Relaxed surfaces of Ti2InC (P63/mmc)

Miller indices refer to the conventional cell with roughly a = 3.1 Å, c = 14.2 Å. A slab's termination, or an adsorbate's site, needn't be the most stable one. Unless it was free, the lattice is the bulk crystal's, which may come from another functional.

A (10-10) slab (8 C, 8 In and 16 Ti atoms), relaxed in r2SCAN:
32
Lattice="3.1315 0 0 0 14.1377 0 0 0 26.4519" pbc="T T F"
In 1.566 3.534 7.361
Ti 0 1.171 8.418
Ti 0 5.898 8.418
C 1.566 0.031 9.135
C 1.566 7.037 9.135
In 0 3.534 10.121
Ti 0 8.119 10.102
Ti 0 13.087 10.102
In 1.566 10.603 10.732
Ti 1.566 1.158 11.007
Ti 1.566 5.911 11.007
C 0 0.03 11.892
C 0 7.038 11.892
Ti 1.566 8.17 12.74
Ti 1.566 13.037 12.74
In 1.566 3.534 12.925
In 0 10.603 13.527
Ti 0 1.101 13.712
Ti 0 5.968 13.712
C 1.566 7.099 14.56
C 1.566 14.107 14.56
Ti 0 8.227 15.445
Ti 0 12.98 15.445
In 0 3.534 15.72
Ti 1.566 1.05 16.35
Ti 1.566 6.019 16.35
In 1.566 10.603 16.331
C 0 7.1 17.317
C 0 14.106 17.317
Ti 1.566 8.24 18.034
Ti 1.566 12.967 18.034
In 0 10.603 19.091

A (0001) slab (2 C, 2 In and 4 Ti atoms), relaxed in r2SCAN with the first 3 atoms held:
8
Lattice="3.1315 0 0 -1.5658 2.712 0 0 0 26.4132" pbc="T T F"
In 1.566 0.904 11.994
Ti 0 1.808 14.419
C 0 0 15.529
Ti 1.566 0.904 7.362
C 0 0 8.444
Ti 0 1.808 9.58
Ti 1.566 0.904 16.648
In 0 1.808 19.078

A (10-12) slab (10 C, 10 In and 20 Ti atoms), relaxed in r2SCAN:
40
Lattice="3.1315 0 0 0 15.1425 0 0 0 27.3113" pbc="T T F"
Ti 0 4.704 7.586
In 0 1.866 7.972
Ti 1.566 14.507 8.322
C 1.566 5.57 8.51
C 0 13.189 8.585
In 0 9.306 8.911
Ti 1.566 11.845 9.106
Ti 0 6.279 9.795
Ti 1.566 3.857 9.865
In 1.566 1.041 10.7
Ti 0 13.604 10.726
C 0 4.612 11.113
C 1.566 12.242 11.167
In 1.566 8.287 11.426
Ti 0 10.885 11.58
Ti 1.566 5.357 12.316
Ti 0 2.956 12.433
Ti 1.566 12.624 13.237
In 0 0.065 13.277
C 1.566 3.686 13.656
C 0 11.257 13.656
In 0 7.306 14.034
Ti 1.566 9.89 14.074
Ti 0 4.416 14.879
Ti 1.566 2.014 14.995
Ti 0 11.628 15.731
In 1.566 14.227 15.886
C 1.566 10.271 16.144
C 0 2.759 16.198
In 1.566 6.33 16.611
Ti 0 8.91 16.585
Ti 1.566 3.514 17.447
Ti 0 1.092 17.516
Ti 1.566 10.668 18.205
In 0 13.207 18.4
C 0 9.325 18.726
C 1.566 1.802 18.802
Ti 1.566 8.006 18.989
In 0 5.505 19.34
Ti 0 2.667 19.725

A (10-13) slab (20 C, 20 In and 40 Ti atoms), relaxed in r2SCAN:
80
Lattice="6.2631 0 0 1.5658 16.3116 0 0 0 26.4528" pbc="T T F"
C 6.264 5.909 7.559
In 1.572 9.696 8.228
In 4.691 9.697 8.228
Ti 3.131 4.231 8.463
Ti 6.264 4.182 8.46
C 1.565 13.618 8.513
C 4.698 13.616 8.512
Ti 3.132 14.964 8.461
Ti 6.263 14.964 8.462
In 3.132 1.222 8.559
In 6.263 1.19 8.574
Ti 1.513 6.598 8.598
Ti 4.751 6.598 8.599
Ti 3.131 12.206 8.82
Ti 6.263 12.2 8.812
C 1.569 4.782 9.687
C 4.695 4.781 9.685
In 3.132 8.315 10.573
In 6.263 8.313 10.573
Ti 1.571 2.893 10.7
Ti 4.692 2.892 10.698
Ti 1.564 13.686 10.689
Ti 4.699 13.686 10.689
C 3.131 12.27 10.917
C 6.263 12.264 10.913
Ti 3.133 5.29 11.028
Ti 6.262 5.269 11.056
Ti 1.569 10.861 11.116
Ti 4.694 10.861 11.115
In 3.133 16.26 11.067
In 6.262 16.259 11.068
C 3.132 3.417 12.042
C 6.263 3.406 12.043
In 1.566 6.936 13.002
In 4.698 6.936 13.002
Ti 3.131 12.317 13.023
Ti 6.263 12.315 13.019
Ti 3.13 1.557 13.083
Ti 6.264 1.555 13.083
C 1.566 10.901 13.226
C 4.697 10.901 13.226
Ti 1.565 3.935 13.37
Ti 4.698 3.934 13.369
Ti 3.131 9.487 13.433
Ti 6.263 9.484 13.43
In 1.566 14.865 13.451
In 4.697 14.866 13.451
C 1.566 2.085 14.41
C 4.696 2.073 14.411
Ti 1.563 10.941 15.337
Ti 4.7 10.941 15.337
Ti 1.566 0.221 15.397
Ti 4.696 0.2 15.425
In 3.133 5.543 15.385
In 6.262 5.542 15.386
C 3.132 9.538 15.54
C 6.263 9.532 15.536
Ti 3.137 2.598 15.755
Ti 6.257 2.597 15.753
Ti 1.568 8.115 15.763
Ti 4.696 8.116 15.764
In 3.131 13.488 15.88
In 6.263 13.487 15.88
C 3.134 0.709 16.768
C 6.26 0.709 16.766
Ti 3.132 9.602 17.64
Ti 6.263 9.595 17.633
In 1.565 4.3 17.879
In 4.697 4.268 17.894
C 1.567 8.184 17.94
C 4.696 8.186 17.941
Ti 1.618 15.204 17.855
Ti 4.643 15.204 17.854
Ti 1.565 1.309 17.993
Ti 4.698 1.259 17.99
Ti 3.132 6.838 17.991
Ti 6.263 6.838 17.992
In 1.56 12.105 18.225
In 4.704 12.105 18.225
C 3.131 15.892 18.894

A (0001) slab (4 C, 4 In and 8 Ti atoms), relaxed in r2SCAN:
16
Lattice="3.1315 0 0 0 5.424 0 0 0 28.8377" pbc="T T F"
In 1.566 1.815 7.384
Ti 1.566 4.375 9.744
Ti 0 1.686 9.79
C 0 5.28 10.842
C 1.566 2.591 10.912
Ti 1.566 0.768 11.99
Ti 0 3.491 11.993
In 0 1.685 14.415
In 1.566 4.397 14.422
Ti 1.566 0.779 16.845
Ti 0 3.48 16.848
C 0 5.303 17.926
C 1.566 2.568 17.996
Ti 1.566 4.398 19.048
Ti 0 1.663 19.094
In 0 4.527 21.454

A (30-32) slab (24 C, 24 In and 48 Ti atoms), relaxed in r2SCAN with the first 40 atoms held:
96
Lattice="3.1315 0 0 0 42.7586 0 0 0 27.8428" pbc="T T F"
Ti 1.566 19.361 11.833
Ti 0 26.487 11.833
C 0 13.335 11.974
C 1.566 34.715 11.974
Ti 0 0.184 12.115
Ti 1.566 7.31 12.115
In 1.566 23.968 12.423
In 0 31.094 12.423
Ti 0 4.993 12.73
Ti 1.566 12.12 12.73
C 0 20.347 12.871
C 1.566 41.727 12.871
Ti 1.566 28.575 13.012
Ti 0 35.701 13.012
In 0 9.6 13.319
In 1.566 16.727 13.319
Ti 1.566 33.384 13.627
Ti 0 40.511 13.627
C 1.566 5.98 13.768
C 0 27.359 13.768
Ti 0 14.207 13.908
Ti 1.566 21.334 13.908
In 0 2.359 14.216
In 1.566 37.991 14.216
Ti 0 19.017 14.524
Ti 1.566 26.143 14.524
C 1.566 12.991 14.664
C 0 34.371 14.664
Ti 0 6.966 14.805
Ti 1.566 42.598 14.805
In 0 23.624 15.113
In 1.566 30.75 15.113
Ti 1.566 4.649 15.42
Ti 0 11.776 15.42
C 1.566 20.003 15.561
C 0 41.383 15.561
Ti 0 28.231 15.702
Ti 1.566 35.357 15.702
In 1.566 9.256 16.009
In 0 16.383 16.009
Ti 0 5.643 7.656
In 1.566 17.439 7.92
C 1.566 6.727 8.351
Ti 1.566 34.017 8.549
In 0 2.916 8.65
Ti 0 14.925 8.682
C 1.566 13.695 9.242
C 0 35.106 9.238
Ti 0 19.682 9.288
Ti 0 7.636 9.479
Ti 1.566 0.521 9.573
In 1.566 31.305 9.579
Ti 1.566 5.305 10.037
Ti 0 12.5 10.072
C 1.566 20.733 10.141
C 0 42.053 10.13
Ti 1.566 36.025 10.358
In 1.566 9.971 10.498
Ti 0 28.916 10.477
In 0 17.085 10.624
Ti 0 33.691 10.934
C 1.566 27.675 11.018
Ti 1.566 40.869 10.971
C 0 6.315 11.102
Ti 1.566 14.573 11.241
Ti 0 21.665 11.259
In 0 38.349 11.397
In 1.566 2.72 11.469
Ti 0 33.059 16.348
Ti 1.566 40.151 16.296
C 1.566 27.005 16.44
C 0 5.67 16.498
Ti 1.566 13.859 16.557
Ti 0 21.005 16.587
In 0 37.645 16.914
In 1.566 1.978 16.964
Ti 1.566 18.693 17.171
Ti 0 25.777 17.182
Ti 1.566 6.677 17.372
C 0 12.677 17.404
C 1.566 34.077 17.41
Ti 0 42.227 17.471
In 1.566 23.27 17.808
In 0 30.366 17.863
Ti 1.566 11.444 17.962
C 0 19.629 18.284
Ti 0 35.083 18.286
C 1.566 41.033 18.292
Ti 1.566 27.848 18.359
In 0 8.934 18.72
Ti 0 39.808 18.862
Ti 1.566 20.677 19.14
C 0 26.65 19.18
In 1.566 37.318 19.635
Ti 1.566 25.425 19.75
In 0 22.913 20.512

A (20-21) slab (16 C, 16 In and 32 Ti atoms), relaxed in r2SCAN with the first 28 atoms held:
64
Lattice="3.1315 0 0 1.5658 28.4052 0 0 0 27.2916" pbc="T T F"
Ti 1.566 19.573 11.399
In 1.566 2.914 11.618
C 3.132 13.555 11.73
In 1.566 24.196 11.843
Ti 1.566 7.537 12.061
Ti 3.132 0.414 12.286
C 3.132 20.592 12.405
Ti 1.566 12.364 12.524
Ti 3.132 5.241 12.749
In 1.566 16.987 12.968
C 3.132 27.628 13.08
In 3.132 9.864 13.193
Ti 1.566 21.61 13.411
Ti 3.132 14.488 13.636
C 1.566 6.26 13.755
Ti 1.566 26.437 13.874
Ti 3.132 19.314 14.099
In 3.132 2.655 14.317
C 1.566 13.296 14.43
In 3.132 23.938 14.542
Ti 3.132 7.278 14.761
Ti 1.566 0.155 14.986
C 1.566 20.333 15.105
Ti 3.132 12.105 15.224
Ti 1.566 4.982 15.449
In 3.132 16.728 15.667
C 1.566 27.37 15.78
In 1.566 9.605 15.892
In 1.566 17.528 7.548
Ti 3.132 5.71 7.663
C 1.566 6.819 8.319
Ti 3.132 15.038 8.392
In 3.132 3.027 8.771
Ti 3.132 19.813 8.847
C 1.566 13.825 8.989
Ti 3.132 7.768 9.412
Ti 1.566 0.663 9.749
C 1.566 20.892 9.665
Ti 3.132 12.657 9.857
Ti 1.566 5.457 10.056
In 3.132 17.26 10.263
C 1.566 27.853 10.338
In 1.566 10.139 10.358
Ti 3.132 21.859 10.753
Ti 1.566 14.769 10.958
C 3.132 6.508 11.08
Ti 3.132 26.699 11.218
Ti 3.132 21.367 16.099
Ti 1.566 14.224 16.294
C 3.132 6.036 16.493
Ti 3.132 26.159 16.551
Ti 1.566 19.074 16.756
In 1.566 2.36 17.08
C 3.132 13.069 17.178
In 1.566 23.67 17.248
Ti 1.566 7.069 17.337
Ti 1.566 28.267 17.666
Ti 1.566 11.853 17.773
C 3.132 20.045 17.838
C 3.132 27.094 18.52
In 3.132 9.368 18.611
Ti 1.566 21.12 18.66
Ti 1.566 25.884 19.124
In 3.132 23.398 19.963

A (10-13) slab (10 C, 10 In and 20 Ti atoms), relaxed in r2SCAN with the first 16 atoms held:
40
Lattice="3.1315 0 0 1.5658 16.3116 0 0 0 25.5074" pbc="T T F"
C 1.566 4.774 11.106
Ti 1.566 2.91 12.119
In 3.132 8.288 12.085
Ti 1.566 13.666 12.051
C 3.132 12.254 12.281
Ti 3.132 5.285 12.443
Ti 1.566 10.841 12.511
In 3.132 16.219 12.477
C 3.132 3.421 13.456
In 1.566 6.936 14.436
Ti 3.132 12.314 14.402
Ti 3.132 1.558 14.47
C 1.566 10.901 14.632
Ti 1.566 3.933 14.793
In 1.566 14.866 14.827
Ti 3.132 9.488 14.861
In 3.132 10.992 7.264
Ti 3.132 0.007 7.504
Ti 1.566 5.597 7.495
C 3.132 14.968 7.546
In 1.566 2.59 7.61
Ti 3.132 7.93 7.78
Ti 1.566 13.551 7.851
C 3.132 6.128 8.769
In 1.566 9.663 9.672
Ti 3.132 15.03 9.726
Ti 3.132 4.267 9.757
C 1.566 13.606 9.947
In 3.132 1.305 10.1
Ti 1.566 6.651 10.09
Ti 3.132 12.201 10.164
C 1.566 2.068 15.818
Ti 1.566 10.971 16.722
In 3.132 5.655 16.909
Ti 1.566 0.238 17.002
C 3.132 9.553 17.031
Ti 3.132 2.642 17.077
Ti 1.566 8.205 17.076
In 3.132 13.48 17.223
C 3.132 0.944 17.935

A (10-11) slab (8 C, 8 In and 16 Ti atoms), relaxed in r2SCAN with the first 13 atoms held:
32
Lattice="3.1315 0 0 1.5658 14.3955 0 0 0 26.2287" pbc="T T F"
C 3.132 5.92 11.11
In 1.566 2.279 11.332
Ti 1.566 14.123 11.763
Ti 1.566 6.84 12.207
C 3.132 12.863 12.442
Ti 3.132 4.49 12.677
Ti 1.566 11.602 13.121
In 3.132 9.051 13.552
C 1.566 5.41 13.774
In 3.132 1.768 13.996
Ti 3.132 13.612 14.427
Ti 3.132 6.329 14.871
C 1.566 12.352 15.105
Ti 3.132 5.436 7.649
C 1.566 6.481 8.404
In 3.132 2.665 8.506
Ti 1.566 0.225 9.258
Ti 3.132 7.328 9.579
C 1.566 13.358 9.73
Ti 1.566 4.963 10.009
Ti 3.132 12.124 10.493
In 1.566 9.583 10.761
Ti 1.566 3.997 15.373
Ti 3.132 11.078 15.763
In 1.566 8.538 16.223
C 3.132 4.946 16.496
In 1.566 1.221 16.717
Ti 1.566 13.077 17.064
Ti 1.566 5.896 17.433
C 3.132 11.834 17.81
Ti 1.566 10.576 18.302
In 3.132 8.043 18.918

A (20-23) slab (16 C, 16 In and 32 Ti atoms), relaxed in r2SCAN with the first 31 atoms held:
64
Lattice="3.1315 0 0 1.5658 29.4227 0 0 0 26.4092" pbc="T T F"
In 1.566 1.647 11.023
Ti 3.132 11.52 11.042
Ti 1.566 21.196 11.004
C 3.132 5.293 11.132
In 1.566 8.94 11.241
Ti 1.566 28.49 11.222
Ti 3.132 18.813 11.259
C 3.132 27.173 11.783
Ti 1.566 6.11 12.308
In 3.132 15.983 12.326
Ti 1.566 25.856 12.345
C 1.566 19.63 12.435
Ti 1.566 13.403 12.525
In 3.132 23.276 12.544
Ti 3.132 3.727 12.562
C 3.132 12.087 13.087
In 3.132 0.897 13.63
Ti 1.566 10.77 13.648
Ti 3.132 20.447 13.611
C 1.566 4.543 13.738
In 3.132 8.19 13.847
Ti 3.132 27.74 13.828
Ti 1.566 18.063 13.866
C 1.566 26.423 14.39
Ti 3.132 5.36 14.914
In 1.566 15.233 14.933
C 3.132 18.88 15.041
Ti 3.132 25.106 14.952
Ti 3.132 12.653 15.131
In 1.566 22.526 15.15
Ti 1.566 2.977 15.169
Ti 3.132 5.15 7.65
In 3.132 2.302 8.24
C 1.566 6.123 8.499
Ti 3.132 29.224 8.771
Ti 1.566 19.451 8.918
C 1.566 27.922 9.126
In 1.566 16.632 9.544
Ti 3.132 6.849 9.752
C 3.132 20.387 9.771
Ti 3.132 26.62 9.763
Ti 1.566 4.448 9.943
In 1.566 24.061 9.882
Ti 3.132 14.129 10.071
C 1.566 12.82 10.416
C 1.566 11.331 15.674
Ti 3.132 10.003 16.222
Ti 1.566 19.755 16.205
In 1.566 0.115 16.287
C 3.132 3.82 16.388
Ti 1.566 26.984 16.407
In 1.566 7.429 16.461
Ti 3.132 17.338 16.486
C 3.132 25.684 17.043
Ti 1.566 4.677 17.408
Ti 1.566 24.384 17.405
In 3.132 14.445 17.596
Ti 1.566 11.875 17.696
C 1.566 18.165 17.701
In 3.132 21.902 17.937
C 3.132 10.57 18.33
Ti 3.132 19.1 18.557
Ti 1.566 9.271 18.704
In 3.132 6.685 19.092

A (31-40) slab (28 C, 28 In and 56 Ti atoms), relaxed in r2SCAN:
112
Lattice="11.2909 0 0 0 14.1377 0 0 0 26.484" pbc="T T F"
In 1.79 3.534 7.4
Ti 3.479 1.075 8.048
In 10.046 3.534 8.037
Ti 3.479 5.994 8.048
C 5.076 7.136 8.481
C 5.076 14.071 8.481
Ti 0.489 1.187 8.767
Ti 0.489 5.882 8.767
In 7.037 3.534 8.875
Ti 6.745 8.161 8.935
Ti 6.745 13.046 8.935
C 2.156 0.017 9.114
C 2.156 7.052 9.114
In 8.485 10.603 9.309
Ti 8.791 1.202 9.475
In 4.01 3.534 9.466
Ti 8.791 5.867 9.475
Ti 3.864 8.174 9.737
Ti 3.864 13.033 9.737
C 10.467 0.079 9.846
C 10.467 6.99 9.846
In 5.497 10.603 9.93
Ti 5.633 1.151 10.117
Ti 5.633 5.918 10.117
In 0.899 3.534 10.422
Ti 0.87 8.117 10.411
Ti 0.87 13.089 10.411
C 7.401 0.037 10.531
C 7.401 7.032 10.531
In 2.487 10.603 10.692
Ti 2.622 1.166 10.918
Ti 2.622 5.903 10.918
Ti 9.135 8.153 11.051
Ti 9.135 13.054 11.051
In 9.155 3.534 11.166
C 4.349 0.036 11.405
C 4.349 7.033 11.405
In 10.81 10.603 11.379
Ti 10.862 1.154 11.667
Ti 10.862 5.915 11.667
Ti 6.094 8.155 11.839
Ti 6.094 13.052 11.839
In 6.051 3.534 11.943
C 1.301 0.026 12.136
C 1.301 7.043 12.136
In 7.795 10.603 12.318
Ti 7.817 1.111 12.36
Ti 7.817 5.958 12.36
Ti 3.027 8.172 12.604
Ti 3.027 13.035 12.604
In 3.047 3.534 12.691
C 9.546 7.073 12.865
C 9.546 14.134 12.865
In 4.753 10.603 12.967
Ti 4.789 1.117 13.15
Ti 4.789 5.952 13.15
Ti 11.279 8.186 13.334
Ti 11.279 13.021 13.334
In 0.024 3.534 13.517
C 6.522 0.004 13.619
C 6.522 7.065 13.619
In 1.73 10.603 13.793
Ti 1.75 1.103 13.88
Ti 1.75 5.966 13.88
Ti 8.251 8.18 14.124
Ti 8.251 13.027 14.124
In 8.273 3.534 14.166
C 3.476 7.095 14.348
C 3.476 14.112 14.348
In 10.017 10.603 14.541
Ti 9.974 1.086 14.645
Ti 9.974 5.983 14.645
Ti 5.206 8.223 14.817
Ti 5.206 12.984 14.817
In 5.258 3.534 15.105
C 0.428 7.105 15.079
C 0.428 14.102 15.079
In 6.913 10.603 15.318
Ti 6.933 1.084 15.433
Ti 6.933 5.985 15.433
Ti 2.155 8.235 15.566
Ti 2.155 12.972 15.566
In 2.29 3.534 15.792
C 8.667 7.106 15.953
C 8.667 14.101 15.953
Ti 3.907 1.048 16.073
Ti 3.907 6.021 16.073
In 3.878 10.603 16.062
Ti 10.435 8.22 16.367
Ti 10.435 12.987 16.367
In 10.57 3.534 16.554
C 5.601 7.148 16.638
C 5.601 14.059 16.638
Ti 0.913 1.105 16.747
Ti 0.913 5.964 16.747
Ti 7.277 8.271 17.009
In 0.767 10.603 17.018
Ti 7.277 12.936 17.009
In 7.583 3.534 17.175
C 2.621 7.086 17.37
C 2.621 14.121 17.37
Ti 9.323 1.092 17.549
Ti 9.323 5.977 17.549
In 9.031 10.603 17.609
Ti 4.288 8.256 17.717
Ti 4.288 12.951 17.717
C 10.992 0.067 18.003
C 10.992 7.002 18.003
Ti 1.298 8.143 18.436
In 6.022 10.603 18.447
Ti 1.298 13.063 18.436
In 2.987 10.603 19.084

A (31-41) slab (28 C, 28 In and 56 Ti atoms), relaxed in r2SCAN with the first 47 atoms held:
112
Lattice="11.2909 0 0 3.0399 14.1577 0 0 0 26.8429" pbc="T T F"
In 2.606 10.375 11.231
Ti 9.12 7.941 11.352
Ti 10.857 0.855 11.477
C 4.343 6.819 11.544
Ti 9.12 12.783 11.61
Ti 10.857 5.697 11.735
In 6.08 3.263 11.857
C 4.343 13.878 11.919
In 10.857 10.335 11.982
Ti 6.08 7.901 12.103
Ti 7.817 0.815 12.229
C 12.594 6.779 12.295
Ti 6.08 12.743 12.361
Ti 7.817 5.657 12.486
In 3.04 3.223 12.608
In 7.817 10.295 12.733
C 12.594 13.838 12.67
Ti 3.04 7.861 12.854
Ti 4.777 0.775 12.98
C 9.554 6.739 13.046
Ti 3.04 12.703 13.112
Ti 4.777 5.618 13.237
In 11.291 3.183 13.359
C 9.554 13.798 13.421
In 4.777 10.255 13.484
Ti 11.291 7.821 13.606
Ti 1.737 0.735 13.731
C 6.514 6.699 13.797
Ti 11.291 12.663 13.863
Ti 1.737 5.578 13.988
In 8.251 3.143 14.11
In 13.028 10.215 14.235
C 6.514 13.758 14.173
Ti 8.251 7.781 14.357
Ti 9.988 0.695 14.482
C 3.474 6.659 14.548
Ti 8.251 12.623 14.614
Ti 9.988 5.538 14.74
In 5.211 3.103 14.861
C 3.474 13.718 14.924
In 9.988 10.175 14.986
Ti 5.211 7.741 15.108
Ti 6.948 0.655 15.233
C 11.725 6.619 15.299
Ti 5.211 12.583 15.365
Ti 6.948 5.498 15.491
In 2.171 3.063 15.612
In 1.738 3.613 7.447
In 10.048 3.426 8.03
Ti 3.487 5.953 8.176
Ti 0.505 0.958 8.631
C 5.079 7.077 8.666
In 7.027 3.407 8.795
Ti 11.749 5.853 8.893
C 5.107 13.906 9.029
Ti 6.764 8.052 9.186
C 2.146 6.983 9.281
Ti 8.754 0.996 9.363
In 4.01 3.313 9.418
Ti 6.769 12.867 9.462
Ti 8.783 5.75 9.599
C 13.454 13.965 9.634
In 8.529 10.447 9.75
C 10.444 6.899 10.018
Ti 3.86 8.045 9.962
Ti 5.757 0.97 10.087
Ti 5.628 5.751 10.212
Ti 3.865 12.823 10.2
In 5.53 10.413 10.348
In 0.901 3.334 10.36
C 10.462 13.979 10.382
Ti 2.592 0.909 10.714
C 7.392 6.843 10.731
Ti 12.163 7.971 10.661
Ti 12.164 12.835 10.898
Ti 2.603 5.708 11
In 9.149 3.298 11.101
C 7.397 13.937 11.108
C 11.728 13.664 15.639
In 6.919 10.14 15.727
Ti 2.161 7.729 15.832
Ti 3.893 0.607 15.96
C 8.671 6.577 16.116
Ti 13.458 12.514 16.078
Ti 3.907 5.475 16.195
In 10.494 3.011 16.475
In 3.878 10.095 16.474
C 8.672 13.65 16.489
Ti 10.432 7.67 16.622
Ti 0.87 0.569 16.684
C 5.611 6.561 16.829
Ti 12.199 5.393 16.881
Ti 10.436 12.48 16.855
In 7.44 3.043 17.171
Ti 7.281 7.682 17.243
C 5.633 13.618 17.221
Ti 9.158 0.559 17.36
In 12.047 10.04 17.408
Ti 7.297 12.433 17.496
C 2.627 6.463 17.561
Ti 9.32 5.361 17.658
C 13.924 13.588 17.928
Ti 4.294 7.624 17.962
In 9.021 10.016 18.007
Ti 6.366 0.482 18.164
C 10.979 6.364 18.189
Ti 4.304 12.403 18.207
C 10.99 13.584 18.581
Ti 12.59 7.488 18.666
In 6.027 9.98 18.804
Ti 12.616 12.437 18.917
In 2.995 9.935 19.453
